Relaxed crystal structures

Pb2TeO5 (C2/c), relaxed in PBE:
{"group": "C2/c", "cell": {"a": 13.322, "b": 5.866, "c": 7.68, "beta": 124.14}, "sites": [["Pb", "8f", 0.1567, 0.4869, 0.0033], ["Te", "4a", 0, 0, 0], ["O", "4e", 0, 0.1278, 0.25], ["O", "8f", 0.0544, 0.2981, 0.6275], ["O", "8f", 0.1659, 0.1077, 0.1321]]}

Pb2LuTaO6 (R3), relaxed in PBE:
{"group": "R3", "cell": {"a": 5.909, "c": 14.606}, "sites": [["Pb", "3a", 0, 0, 0.285], ["Pb", "3a", 0, 0, 0.7788], ["Lu", "3a", 0, 0, 0.0116], ["Ta", "3a", 0, 0, 0.5095], ["O", "9b", 0.1179, 0.3266, 0.5768], ["O", "9b", -0.0932, -0.3017, 0.4169]]}

Pb3(AsO4)2 (C2), relaxed in PBE:
{"group": "C2", "cell": {"a": 9.574, "b": 6.483, "c": 7.628, "beta": 113.87}, "sites": [["Pb", "2a", 0, 0.065, 0], ["Pb", "4c", 0.2406, 0.1171, 0.6398], ["As", "4c", 0.3983, 0.0483, 0.1945], ["O", "4c", 0.2694, 0.0883, -0.0363], ["O", "4c", 0.2857, -0.0029, 0.3173], ["O", "4c", 0.5144, 0.2619, 0.2748], ["O", "4c", 0.5285, -0.1483, 0.2299]]}

PbSiO3 (Pnma), relaxed in PBE:
{"group": "Pnma", "cell": {"a": 4.792, "b": 5.719, "c": 11.999}, "sites": [["Pb", "4c", 0.1754, 0.25, 0.0842], ["Si", "4c", 0.2637, 0.25, 0.8302], ["O", "4c", 0.0947, 0.25, 0.7101], ["O", "8d", 0.2049, 0.0221, 0.9086]]}

Pb3V2O8 (C2), relaxed in PBE:
{"group": "C2", "cell": {"a": 9.541, "b": 6.502, "c": 7.581, "beta": 115.37}, "sites": [["Pb", "2a", 0, 0.065, 0], ["Pb", "4c", 0.2345, 0.1225, 0.627], ["V", "4c", 0.4015, 0.0479, 0.197], ["O", "4c", 0.2717, 0.0874, -0.0411], ["O", "4c", 0.2904, -0.0043, 0.3224], ["O", "4c", 0.5176, 0.2638, 0.2816], ["O", "4c", 0.5311, -0.1514, 0.2297]]}

Pb3(AsO4)2 (Cm), relaxed in PBE:
{"group": "Cm", "cell": {"a": 10.276, "b": 5.861, "c": 7.721, "beta": 115.41}, "sites": [["Pb", "2a", 0.045, 0, 0], ["Pb", "2a", 0.2832, 0, 0.6384], ["Pb", "2a", 0.8621, 0, 0.3686], ["As", "2a", 0.4115, 0, 0.2038], ["As", "2a", 0.6259, 0, 0.8088], ["O", "2a", 0.3052, 0, 0.962], ["O", "2a", 0.6818, 0, 0.0516], ["O", "2a", 0.2916, 0, 0.3065], ["O", "2a", 0.7588, 0, 0.7345], ["O", "4b", 0.5098, 0.2477, 0.2747], ["O", "4b", 0.5055, 0.2272, 0.7206]]}

PbBeSiO4 (P63), relaxed in PBE:
{"group": "P6_3", "cell": {"a": 4.947, "c": 8.595}, "sites": [["Pb", "2a", 0, 0, 0.203], ["Be", "2b", "1/3", "2/3", 0.0706], ["Si", "2b", "1/3", "2/3", 0.453], ["O", "2b", "1/3", "2/3", 0.2633], ["O", "6c", 0.3728, 0.3705, 0.0176]]}
